Relaxed structures from a DFT study of interstitial Cu at the antiphase boundary on (110) in AlAs (F-43m)

They can include metastable forms and reference structures, such as a clean host or a free molecule. Learned potentials proposed many of the starting structures, and made any amorphous part.

A guest at one site (Al108As108Cu, charge +1), relaxed in r2SCAN:
217
Lattice="0 11.3577 0 -12.0466 0 0 0 0 36.3408" pbc="T T T"
Al -10.041 3.015 0.903
Al -5.975 3.015 0.907
Al -2.061 3.015 0.907
As -8.007 4.462 0.887
As -4.018 4.493 0.89
As -0.029 4.462 0.887
Cu -10.041 5.914 0.915
Al -6.019 8.739 0.905
Al -2.017 8.739 0.905
Al -10.041 8.781 0.906
As -8.022 10.162 0.889
As -4.018 10.162 0.889
As -0.013 10.162 0.889
Al -8.035 0.22 2.894
Al -4.018 0.214 2.898
Al -0.001 0.22 2.894
As -10.041 1.639 2.937
As -6.026 1.637 2.938
As -2.009 1.637 2.938
Al -8.003 5.902 2.925
Al -4.018 5.899 2.906
Al -0.033 5.902 2.925
As -6.017 7.329 2.927
As -2.019 7.329 2.927
As -10.041 7.344 2.955
Al -10.041 3.077 4.948
Al -6.022 3.082 4.948
Al -2.014 3.082 4.948
As -8.035 4.482 4.895
As -4.018 4.489 4.891
As 0 4.482 4.895
Al -6.021 8.758 4.949
Al -2.015 8.758 4.949
As -8.025 10.17 4.887
As -4.018 10.167 4.891
As -0.011 10.17 4.887
Al -10.042 8.801 5.008
As -10.041 1.547 6.904
As -6.024 1.549 6.903
As -2.011 1.55 6.903
As -10.042 7.221 6.912
As -6.024 7.228 6.904
As -2.012 7.228 6.904
Al -8.031 0.091 7.002
Al -4.017 0.089 7
Al -0.004 0.092 7.003
Al -8.028 5.768 7.003
Al -4.018 5.767 7.002
Al -0.009 5.768 7.002
Al -8.033 4.177 8.981
Al -4.018 4.178 8.981
Al -0.003 4.177 8.981
Al -8.032 9.858 8.981
Al -4.017 9.858 8.98
Al -0.003 9.858 8.981
As -10.042 2.72 9.066
As -6.026 2.72 9.067
As -2.011 2.72 9.067
As -10.041 8.401 9.071
As -6.025 8.399 9.067
As -2.01 8.399 9.067
Al -10.041 1.184 11.034
Al -6.025 1.184 11.034
Al -2.011 1.184 11.034
Al -10.041 6.861 11.037
Al -6.025 6.863 11.034
Al -2.01 6.862 11.034
As -8.033 5.459 11.076
As -4.018 5.459 11.076
As -0.003 5.459 11.076
As -8.034 11.138 11.076
As -4.018 11.138 11.076
As -0.002 11.138 11.076
As -10.041 2.627 13.03
As -6.026 2.627 13.031
As -2.01 2.627 13.031
As -10.041 8.307 13.031
As -6.026 8.306 13.03
As -2.01 8.306 13.03
Al -8.033 4.042 13.071
Al -4.018 4.042 13.071
Al -0.003 4.042 13.071
Al -8.033 9.721 13.071
Al -4.018 9.721 13.071
Al -0.003 9.721 13.071
Al -10.041 1.204 15.051
Al -6.026 1.204 15.051
Al -2.01 1.204 15.051
As -8.033 5.467 15.063
As -4.018 5.467 15.063
As -0.002 5.467 15.063
Al -10.041 6.883 15.052
Al -6.026 6.883 15.051
Al -2.01 6.883 15.051
As -8.033 11.146 15.063
As -4.018 11.146 15.063
As -0.002 11.146 15.063
As -10.041 2.626 17.061
As -6.026 2.626 17.062
As -2.01 2.626 17.062
Al -8.033 4.044 17.063
Al -4.018 4.044 17.063
Al -0.002 4.044 17.063
As -10.041 8.304 17.062
As -6.026 8.304 17.062
As -2.01 8.304 17.062
Al -8.033 9.723 17.063
Al -4.018 9.723 17.063
Al -0.002 9.723 17.063
Al -10.041 1.204 19.075
Al -6.026 1.204 19.075
Al -2.01 1.204 19.075
As -8.034 5.467 19.06
As -4.018 5.467 19.06
As -0.002 5.467 19.06
Al -10.041 6.883 19.075
Al -6.026 6.883 19.075
Al -2.01 6.883 19.075
As -8.034 11.146 19.06
As -4.018 11.146 19.06
As -0.002 11.146 19.06
As -10.041 2.627 21.093
As -6.026 2.627 21.093
As -2.01 2.627 21.093
Al -8.033 4.042 21.055
Al -4.018 4.042 21.055
Al -0.002 4.042 21.055
As -10.041 8.306 21.093
As -6.026 8.306 21.093
As -2.01 8.306 21.093
Al -8.033 9.721 21.055
Al -4.018 9.721 21.055
Al -0.002 9.721 21.055
As -8.033 5.459 23.047
As -4.018 5.459 23.047
As -0.002 5.459 23.047
As -8.034 11.138 23.047
As -4.018 11.138 23.047
As -0.002 11.138 23.047
Al -10.041 1.184 23.093
Al -6.026 1.183 23.093
Al -2.01 1.183 23.093
Al -10.041 6.862 23.092
Al -6.026 6.862 23.093
Al -2.01 6.862 23.093
As -10.041 2.72 25.056
As -6.026 2.72 25.056
As -2.01 2.72 25.056
Al -8.033 4.178 25.145
Al -4.018 4.178 25.145
Al -0.003 4.178 25.145
As -10.041 8.399 25.056
As -6.026 8.399 25.056
As -2.01 8.399 25.056
Al -8.033 9.857 25.145
Al -4.018 9.857 25.145
Al -0.003 9.857 25.145
Al -8.033 0.09 27.123
Al -4.018 0.09 27.123
Al -0.003 0.091 27.123
Al -8.033 5.769 27.123
Al -4.018 5.769 27.123
Al -0.003 5.769 27.123
As -10.041 1.548 27.219
As -6.026 1.548 27.219
As -2.01 1.548 27.219
As -10.041 7.226 27.218
As -6.025 7.227 27.219
As -2.01 7.227 27.219
Al -10.041 3.083 29.173
Al -6.025 3.083 29.174
Al -2.011 3.083 29.174
As -8.034 4.487 29.229
As -4.018 4.487 29.23
As -0.003 4.487 29.229
Al -10.041 8.765 29.169
Al -6.025 8.762 29.173
Al -2.011 8.763 29.173
As -8.033 10.166 29.23
As -4.018 10.166 29.23
As -0.003 10.166 29.23
Al -8.032 0.226 31.212
Al -4.018 0.223 31.215
Al -0.004 0.226 31.212
As -10.041 1.64 31.185
As -6.025 1.641 31.187
As -2.011 1.641 31.187
Al -8.027 5.903 31.212
Al -4.018 5.902 31.213
Al -0.009 5.903 31.212
As -10.041 7.313 31.181
As -6.024 7.321 31.185
As -2.012 7.321 31.185
Al -10.041 8.779 33.145
Al -10.041 3.056 33.195
Al -6.021 3.06 33.197
Al -2.015 3.06 33.197
As -8.035 4.473 33.213
As -4.018 4.48 33.22
As -0.001 4.473 33.213
Al -6.021 8.736 33.197
Al -2.015 8.736 33.197
As -8.025 10.162 33.225
As -4.018 10.16 33.222
As -0.011 10.162 33.225
Al -8.034 0.218 35.224
Al -4.018 0.212 35.221
Al -0.002 0.218 35.224
As -10.041 1.639 35.216
As -6.026 1.64 35.219
As -2.01 1.64 35.219
Al -8.001 5.896 35.191
Al -4.018 5.895 35.213
Al -0.035 5.896 35.191
As -10.041 7.337 35.203
As -6.017 7.329 35.228
As -2.019 7.329 35.228

A guest at one site (Al108As108Cu, charge +1), relaxed in r2SCAN:
217
Lattice="0 11.3577 0 -12.0466 0 0 0 0 36.3408" pbc="T T T"
Al -10.039 3.06 0.895
Al -6.02 3.06 0.887
Al -2.013 3.06 0.887
As -8.03 4.474 0.881
As -4.016 4.481 0.883
As -0.002 4.474 0.881
Al -10.039 8.741 0.882
Al -6.025 8.742 0.891
Al -2.007 8.742 0.891
As -8.033 10.159 0.885
As -4.016 10.155 0.883
As 0.001 10.159 0.885
Al -8.028 0.231 2.871
Al -4.016 0.209 2.878
Al -0.005 0.231 2.871
As -10.04 1.644 2.928
As -6.016 1.637 2.911
As -2.016 1.637 2.911
Al -8.024 5.902 2.864
Al -4.016 5.901 2.873
Al -0.008 5.902 2.864
As -10.04 7.309 2.903
As -6.023 7.318 2.919
As -2.01 7.318 2.919
Al -10.04 8.8 4.849
Al -10.04 3.083 4.929
Al -6.01 3.07 4.907
Al -2.023 3.07 4.907
As -8.019 4.478 4.862
As -4.016 4.493 4.876
As -0.014 4.478 4.862
Al -6.031 8.751 4.917
Al -2.002 8.751 4.917
As -4.016 10.147 4.882
As -8.023 10.176 4.871
As -0.01 10.176 4.871
As -10.04 1.541 6.897
As -6.023 1.535 6.869
As -2.01 1.535 6.869
Al -7.995 5.806 6.913
Al -0.038 5.806 6.913
As -6.004 7.242 6.928
As -2.029 7.242 6.928
As -10.04 7.295 6.854
Al -8.031 0.078 6.981
Al -4.016 0.072 6.977
Al -0.001 0.078 6.981
Al -4.016 5.749 6.984
Cu -10.04 4.971 7.977
As -6.004 2.703 9.031
As -2.028 2.703 9.031
Al -7.995 4.139 9.045
Al -0.037 4.139 9.044
Al -4.016 4.195 8.974
Al -8.031 9.867 8.977
Al -4.016 9.873 8.981
Al -0.002 9.867 8.977
As -10.04 2.649 9.105
As -10.04 8.403 9.061
As -6.023 8.41 9.09
As -2.01 8.41 9.09
Al -6.031 1.193 11.042
Al -2.002 1.193 11.042
Al -10.04 6.862 11.029
Al -10.04 1.144 11.109
As -8.019 5.467 11.096
As -4.016 5.452 11.082
As -0.014 5.467 11.096
Al -6.01 6.874 11.051
Al -2.023 6.874 11.051
As -8.023 11.126 11.088
As -0.01 11.127 11.087
As -4.016 11.155 11.076
As -6.023 2.627 13.039
As -2.01 2.627 13.039
As -10.04 8.301 13.03
As -6.016 8.308 13.047
As -2.016 8.308 13.047
As -10.04 2.636 13.055
Al -8.024 4.043 13.094
Al -4.016 4.043 13.085
Al -0.008 4.043 13.094
Al -8.028 9.714 13.087
Al -4.016 9.736 13.08
Al -0.005 9.714 13.087
Al -10.04 1.204 15.076
Al -6.025 1.203 15.067
Al -2.007 1.203 15.067
As -8.03 5.47 15.077
As -4.016 5.463 15.075
As -0.002 5.47 15.077
Al -10.04 6.884 15.063
Al -6.02 6.884 15.072
Al -2.013 6.884 15.072
As -8.033 11.143 15.073
As -4.016 11.148 15.075
As 0 11.143 15.073
As -10.04 2.627 17.078
As -6.025 2.624 17.072
As -2.007 2.624 17.072
Al -8.031 4.045 17.081
Al -4.016 4.041 17.08
Al -0.001 4.045 17.081
As -10.04 8.304 17.07
As -6.023 8.305 17.076
As -2.009 8.305 17.075
Al -8.032 9.723 17.08
Al -4.016 9.724 17.08
Al -0.001 9.723 17.08
Al -10.04 1.203 19.095
Al -6.025 1.203 19.092
Al -2.008 1.203 19.092
As -8.032 5.467 19.072
As -4.016 5.465 19.071
As -0.001 5.467 19.072
Al -10.04 6.883 19.091
Al -6.023 6.882 19.094
Al -2.009 6.882 19.094
As -8.032 11.145 19.072
As -4.016 11.146 19.071
As 0 11.145 19.072
As -10.04 2.626 21.106
As -6.024 2.626 21.104
As -2.008 2.626 21.104
Al -8.032 4.041 21.072
Al -4.016 4.041 21.072
Al -0.001 4.041 21.072
As -10.04 8.304 21.103
As -6.024 8.305 21.105
As -2.009 8.305 21.105
Al -8.032 9.719 21.072
Al -4.016 9.72 21.072
Al -0.001 9.719 21.072
Al -10.04 1.182 23.111
Al -6.024 1.182 23.11
Al -2.008 1.182 23.11
As -8.032 5.458 23.059
As -4.016 5.458 23.059
As -0.001 5.458 23.059
Al -10.04 6.861 23.109
Al -6.024 6.861 23.111
Al -2.009 6.861 23.111
As -8.032 11.137 23.059
As -4.016 11.137 23.059
As -0.001 11.137 23.059
As -10.04 2.719 25.069
As -6.024 2.719 25.068
As -2.008 2.719 25.068
As -10.04 8.398 25.067
As -6.024 8.398 25.069
As -2.008 8.398 25.069
Al -8.032 4.177 25.161
Al -4.016 4.177 25.161
Al -0.001 4.177 25.161
Al -8.032 9.856 25.161
Al -4.016 9.856 25.161
Al -0.001 9.856 25.161
Al -8.032 0.089 27.138
Al -4.016 0.089 27.138
Al -0.001 0.089 27.138
Al -8.032 5.768 27.138
Al -4.016 5.768 27.138
Al -0.001 5.768 27.138
As -10.039 1.547 27.231
As -6.024 1.547 27.23
As -2.008 1.547 27.23
As -10.039 7.226 27.23
As -6.024 7.226 27.231
As -2.008 7.226 27.231
Al -10.039 3.083 29.19
Al -6.024 3.083 29.188
Al -2.009 3.083 29.188
As -8.032 4.486 29.24
As -4.016 4.487 29.24
As -0.001 4.486 29.24
Al -10.039 8.762 29.188
Al -6.024 8.762 29.189
Al -2.008 8.762 29.189
As -8.032 10.165 29.24
As -4.016 10.165 29.24
As -0.001 10.165 29.24
Al -8.032 0.225 31.227
Al -4.016 0.225 31.227
Al -0.001 0.225 31.227
As -10.039 1.64 31.196
As -6.024 1.64 31.194
As -2.009 1.64 31.194
Al -8.032 5.904 31.226
Al -4.016 5.904 31.227
Al -0.001 5.904 31.226
As -10.039 7.319 31.193
As -6.024 7.319 31.195
As -2.008 7.319 31.195
Al -10.039 3.062 33.208
Al -6.023 3.062 33.205
Al -2.009 3.062 33.205
As -8.031 4.478 33.227
As -4.016 4.48 33.228
As -0.001 4.478 33.227
Al -10.039 8.741 33.203
Al -6.024 8.741 33.207
Al -2.008 8.741 33.207
As -8.032 10.158 33.227
As -4.016 10.157 33.227
As 0 10.158 33.227
Al -8.032 0.222 35.219
Al -4.016 0.221 35.219
Al -0.001 0.222 35.219
As -10.039 1.641 35.229
As -6.023 1.64 35.223
As -2.009 1.64 35.223
Al -8.031 5.9 35.218
Al -4.016 5.903 35.219
Al -0.001 5.9 35.218
As -10.039 7.318 35.221
As -6.025 7.32 35.227
As -2.007 7.32 35.227

A guest at one site (Al108As108Cu, charge +1), relaxed in r2SCAN:
217
Lattice="0 11.3577 0 -12.0466 0 0 0 0 36.3408" pbc="T T T"
Al -10.039 3.059 0.905
Al -6.024 3.059 0.905
Al -2.008 3.059 0.905
As -8.031 4.476 0.89
As -4.016 4.476 0.89
As 0 4.476 0.89
Al -10.039 8.738 0.905
Al -6.023 8.738 0.905
Al -2.008 8.738 0.905
As -8.031 10.154 0.89
As -4.016 10.155 0.89
As 0 10.154 0.89
Al -8.031 0.222 2.885
Al -4.016 0.222 2.885
Al 0 0.222 2.885
As -10.039 1.637 2.923
As -6.024 1.637 2.923
As -2.008 1.637 2.923
Al -8.031 5.9 2.885
Al -4.016 5.9 2.885
Al 0 5.9 2.885
As -10.039 7.315 2.923
As -6.024 7.315 2.923
As -2.008 7.315 2.923
Al -10.039 3.08 4.922
Al -6.023 3.08 4.922
Al -2.008 3.08 4.922
As -8.031 4.483 4.877
As -4.016 4.483 4.877
As 0 4.483 4.877
Al -10.039 8.759 4.923
Al -6.024 8.759 4.923
Al -2.008 8.759 4.923
As -8.031 10.162 4.877
As -4.016 10.162 4.877
As 0 10.162 4.877
As -10.039 1.543 6.886
As -6.023 1.543 6.886
As -2.008 1.543 6.886
As -10.039 7.222 6.886
As -6.023 7.222 6.886
As -2.008 7.222 6.886
Al -8.031 0.085 6.975
Al -4.016 0.085 6.975
Al 0 0.085 6.975
Al -8.031 5.765 6.975
Al -4.016 5.764 6.975
Al 0 5.765 6.975
As -10.039 2.716 9.048
As -6.023 2.715 9.049
As -2.008 2.715 9.049
Al -8.03 4.174 8.952
Al -4.016 4.174 8.953
Al -0.001 4.174 8.952
As -10.039 8.394 9.049
As -6.023 8.394 9.049
As -2.008 8.394 9.049
Al -8.031 9.852 8.953
Al -4.016 9.852 8.953
Al 0 9.852 8.953
Al -10.039 1.178 10.998
Al -6.023 1.18 11.003
Al -2.009 1.18 11.003
Al -10.039 6.859 11.003
Al -6.023 6.86 11.004
Al -2.009 6.86 11.004
As -8.031 5.456 11.059
As -4.016 5.456 11.06
As 0 5.456 11.059
As -8.031 11.134 11.06
As -4.016 11.134 11.06
As -0.001 11.134 11.06
As -10.039 2.629 13.01
As -6.022 2.622 13.015
As -2.01 2.622 13.015
Al -8.025 4.04 13.041
Al -4.016 4.041 13.043
Al -0.006 4.04 13.041
As -10.039 8.303 13.015
As -6.022 8.302 13.016
As -2.009 8.302 13.016
Al -8.03 9.716 13.042
Al -4.016 9.719 13.045
Al -0.002 9.716 13.042
Al -10.039 1.164 14.974
Al -6.018 1.206 15.026
Al -2.013 1.206 15.026
As -8.032 5.47 15.043
As -4.016 5.462 15.05
As 0.001 5.47 15.043
Al -10.039 6.887 15.025
Al -6.019 6.883 15.027
Al -2.012 6.883 15.027
As -8.023 11.138 15.055
As -4.016 11.141 15.051
As -0.009 11.138 15.054
As -10.039 2.606 17.032
Al -7.999 4.047 17.021
Al -4.016 4.047 17.043
Al -0.032 4.047 17.021
As -10.039 8.304 17.046
As -6.024 8.303 17.049
As -2.007 8.303 17.049
As -6.015 2.614 17.057
As -2.016 2.614 17.057
Al -8.032 9.724 17.054
Al -4.016 9.73 17.051
Al 0 9.724 17.054
Al -10.039 1.162 19.076
Al -6.017 1.204 19.075
Al -2.014 1.204 19.075
Cu -10.039 4.029 19.085
As -4.016 5.45 19.061
As -8.005 5.481 19.057
As -0.027 5.481 19.057
Al -10.039 6.927 19.074
Al -5.972 6.928 19.078
Al -2.059 6.928 19.078
As -8.02 11.138 19.06
As -4.016 11.138 19.06
As -0.011 11.138 19.06
As -10.039 2.598 21.126
As -6.015 2.613 21.098
As -2.017 2.613 21.098
Al -8.001 4.041 21.095
Al -4.016 4.043 21.076
Al -0.031 4.041 21.095
As -10.039 8.304 21.107
As -6.024 8.306 21.109
As -2.007 8.306 21.109
Al -8.032 9.722 21.064
Al -4.016 9.729 21.068
Al 0.001 9.722 21.064
Al -6.019 1.184 23.119
Al -2.013 1.184 23.12
As -12.045 5.461 23.066
As -8.033 5.461 23.066
As -4.016 5.454 23.062
Al -10.039 6.865 23.119
Al -6.02 6.861 23.119
Al -2.012 6.861 23.119
As -8.023 11.13 23.058
As -4.016 11.133 23.061
As -0.008 11.13 23.058
Al -10.039 1.142 23.178
As -10.039 2.721 25.083
As -6.022 2.714 25.074
As -2.01 2.714 25.074
As -10.039 8.395 25.074
As -6.022 8.393 25.073
As -2.009 8.393 25.073
Al -8.025 4.174 25.173
Al -4.016 4.175 25.172
Al -0.006 4.174 25.173
Al -8.029 9.851 25.173
Al -4.016 9.853 25.171
Al -0.002 9.851 25.173
Al -8.03 0.085 27.151
Al -4.016 0.084 27.151
Al -0.002 0.085 27.151
As -10.039 1.541 27.242
As -6.023 1.543 27.238
As -2.008 1.543 27.238
Al -8.031 5.765 27.152
Al -4.016 5.764 27.151
Al -0.001 5.765 27.152
As -10.039 7.222 27.237
As -6.023 7.223 27.237
As -2.008 7.223 27.237
Al -10.039 3.081 29.207
Al -6.023 3.08 29.205
Al -2.008 3.08 29.205
As -8.031 4.483 29.246
As -4.016 4.483 29.247
As 0 4.483 29.246
Al -10.039 8.758 29.204
Al -6.023 8.759 29.205
Al -2.008 8.759 29.205
As -8.031 10.162 29.247
As -4.016 10.162 29.247
As 0 10.162 29.247
Al -8.031 0.221 31.241
Al -4.016 0.221 31.242
Al 0 0.221 31.241
As -10.039 1.636 31.202
As -6.024 1.636 31.201
As -2.008 1.636 31.201
Al -8.031 5.9 31.241
Al -4.016 5.9 31.242
Al 0 5.9 31.241
As -10.039 7.315 31.201
As -6.023 7.315 31.201
As -2.008 7.315 31.201
Al -10.039 3.059 33.223
Al -6.024 3.059 33.222
Al -2.008 3.059 33.222
As -8.031 4.476 33.234
As -4.016 4.476 33.234
As 0 4.476 33.234
Al -10.039 8.738 33.222
Al -6.023 8.738 33.222
Al -2.008 8.738 33.222
As -8.031 10.154 33.234
As -4.016 10.155 33.234
As 0 10.154 33.234
Al -8.031 0.219 35.234
Al -4.016 0.219 35.234
Al 0 0.219 35.234
As -10.039 1.638 35.232
As -6.024 1.638 35.232
As -2.008 1.638 35.232
Al -8.031 5.898 35.234
Al -4.016 5.898 35.234
Al 0 5.898 35.234
As -10.039 7.317 35.232
As -6.023 7.317 35.232
As -2.008 7.317 35.232

A guest at one site (Al108As108Cu, charge +1), relaxed in r2SCAN:
217
Lattice="0 11.3577 0 -12.0466 0 0 0 0 36.3408" pbc="T T T"
Al -10.03 3.053 0.902
Al -6.015 3.053 0.902
Al -1.999 3.053 0.902
As -12.038 4.469 0.888
As -8.022 4.469 0.888
As -4.007 4.469 0.888
Al -10.03 8.731 0.902
Al -6.014 8.731 0.902
Al -1.999 8.731 0.902
As -12.038 10.148 0.888
As -8.022 10.148 0.888
As -4.007 10.148 0.888
Al -12.038 0.215 2.882
Al -8.022 0.215 2.882
Al -4.007 0.215 2.882
As -10.03 1.63 2.921
As -6.014 1.63 2.921
As -1.999 1.63 2.921
Al -12.038 5.894 2.882
Al -8.022 5.894 2.882
Al -4.007 5.894 2.882
As -10.03 7.309 2.921
As -6.014 7.309 2.921
As -1.999 7.309 2.921
Al -10.03 3.073 4.919
Al -6.014 3.073 4.919
Al -1.999 3.073 4.919
As -12.038 4.476 4.876
As -8.022 4.477 4.875
As -4.007 4.477 4.875
Al -10.03 8.752 4.919
Al -6.014 8.752 4.919
Al -1.999 8.752 4.919
As -12.038 10.155 4.875
As -8.022 10.156 4.876
As -4.007 10.156 4.876
As -10.03 1.537 6.884
As -6.014 1.537 6.884
As -1.999 1.537 6.884
As -10.029 7.215 6.884
As -6.014 7.215 6.884
As -1.999 7.215 6.884
Al -12.038 0.079 6.972
Al -8.022 0.079 6.972
Al -4.007 0.079 6.972
Al -12.038 5.759 6.971
Al -8.022 5.757 6.972
Al -4.007 5.757 6.972
Al -12.038 4.164 8.948
Al -8.021 4.167 8.95
As -10.029 2.708 9.048
As -6.014 2.708 9.047
As -2 2.708 9.048
Al -4.008 4.167 8.95
As -10.029 8.388 9.046
As -6.014 8.387 9.047
As -1.999 8.388 9.046
Al -12.038 9.846 8.95
Al -8.021 9.846 8.95
Al -4.008 9.846 8.95
Al -10.027 1.171 10.999
Al -6.014 1.175 11.002
Al -2.001 1.171 10.999
Al -10.023 6.855 10.999
Al -6.014 6.854 11.001
Al -2.006 6.855 10.999
As -8.02 5.448 11.059
As -4.008 5.448 11.059
As -12.038 5.458 11.054
As -12.038 11.129 11.058
As -8.02 11.126 11.059
As -4.008 11.126 11.059
As -10.02 2.61 13.018
As -6.014 2.615 13.016
As -2.009 2.61 13.019
Al -12.038 3.991 12.987
Al -8.017 4.037 13.044
Al -4.011 4.037 13.044
As -10.031 8.302 13.009
As -6.014 8.294 13.015
As -1.998 8.302 13.009
Al -12.038 9.717 13.042
Al -8.017 9.714 13.044
Al -4.011 9.714 13.044
Al -10.03 1.2 15.039
Al -6.014 1.206 15.035
Al -1.998 1.2 15.039
As -12.037 5.437 15.023
Al -9.999 6.878 15.004
Al -6.014 6.879 15.026
Al -2.029 6.878 15.004
As -12.037 11.138 15.046
As -8.023 11.139 15.048
As -4.006 11.139 15.048
As -8.014 5.449 15.057
As -4.014 5.449 15.057
As -10.02 2.613 17.06
As -6.014 2.612 17.06
As -2.008 2.613 17.06
Al -12.038 4 17.06
Al -8.016 4.037 17.06
Al -4.012 4.037 17.06
Cu -12.036 6.862 17.06
As -10.003 8.311 17.06
As -6.014 8.28 17.06
As -2.024 8.31 17.06
Al -12.037 9.76 17.06
Al -7.97 9.76 17.06
Al -4.058 9.76 17.06
Al -10.03 1.2 19.081
Al -6.014 1.206 19.085
Al -1.998 1.199 19.081
As -12.037 5.437 19.097
As -8.014 5.449 19.063
As -4.014 5.449 19.063
Al -9.999 6.878 19.117
Al -6.014 6.879 19.094
Al -2.029 6.878 19.117
As -12.037 11.138 19.074
As -8.023 11.139 19.073
As -4.006 11.139 19.073
As -10.02 2.61 21.102
As -6.014 2.615 21.104
As -2.009 2.61 21.102
Al -12.038 3.991 21.133
Al -8.017 4.037 21.076
Al -4.011 4.036 21.076
As -10.031 8.302 21.112
As -6.014 8.294 21.105
As -1.998 8.302 21.112
Al -12.038 9.717 21.078
Al -8.017 9.714 21.076
Al -4.011 9.713 21.076
Al -10.027 1.171 23.122
Al -6.014 1.175 23.118
Al -2.001 1.171 23.122
As -8.02 5.448 23.062
As -4.008 5.448 23.062
As -12.038 5.458 23.067
Al -10.023 6.854 23.122
Al -6.014 6.854 23.12
Al -2.006 6.854 23.122
As -12.038 11.129 23.063
As -8.02 11.126 23.061
As -4.008 11.126 23.061
As -10.029 2.708 25.073
As -6.014 2.708 25.073
As -2 2.708 25.073
As -10.029 8.388 25.074
As -6.014 8.387 25.074
As -1.999 8.388 25.074
Al -12.038 4.164 25.172
Al -8.021 4.167 25.17
Al -4.008 4.167 25.17
Al -12.038 9.846 25.17
Al -8.021 9.846 25.17
Al -4.008 9.846 25.17
Al -12.038 0.079 27.149
Al -8.022 0.079 27.148
Al -4.007 0.079 27.148
Al -12.038 5.759 27.149
Al -8.022 5.757 27.149
Al -4.007 5.757 27.149
As -10.03 1.537 27.236
As -6.014 1.537 27.236
As -1.999 1.537 27.236
As -10.029 7.215 27.236
As -6.014 7.215 27.237
As -1.999 7.215 27.236
Al -10.03 3.073 29.201
Al -6.014 3.073 29.201
Al -1.999 3.073 29.201
As -12.038 4.476 29.244
As -8.022 4.477 29.245
As -4.007 4.477 29.245
Al -10.03 8.752 29.202
Al -6.015 8.752 29.201
Al -1.999 8.752 29.202
As -12.038 10.155 29.245
As -8.022 10.155 29.245
As -4.007 10.155 29.245
Al -12.038 0.215 31.238
Al -8.022 0.215 31.238
Al -4.007 0.215 31.238
As -10.03 1.63 31.199
As -6.015 1.63 31.2
As -1.999 1.63 31.199
Al -12.038 5.894 31.238
Al -8.022 5.894 31.238
Al -4.007 5.894 31.238
As -10.03 7.309 31.2
As -6.015 7.309 31.2
As -1.999 7.309 31.2
Al -10.03 3.053 33.219
Al -6.014 3.052 33.219
Al -1.999 3.053 33.219
As -12.038 4.469 33.232
As -8.022 4.469 33.232
As -4.007 4.469 33.232
Al -10.03 8.731 33.219
Al -6.014 8.731 33.219
Al -1.999 8.731 33.219
As -12.038 10.148 33.232
As -8.022 10.148 33.232
As -4.007 10.148 33.232
Al -12.038 0.213 35.231
Al -8.022 0.213 35.231
Al -4.007 0.213 35.231
As -10.03 1.631 35.231
As -6.015 1.631 35.231
As -1.999 1.632 35.231
Al -12.038 5.891 35.231
Al -8.022 5.891 35.231
Al -4.007 5.891 35.231
As -10.03 7.31 35.231
As -6.015 7.31 35.231
As -1.999 7.31 35.231
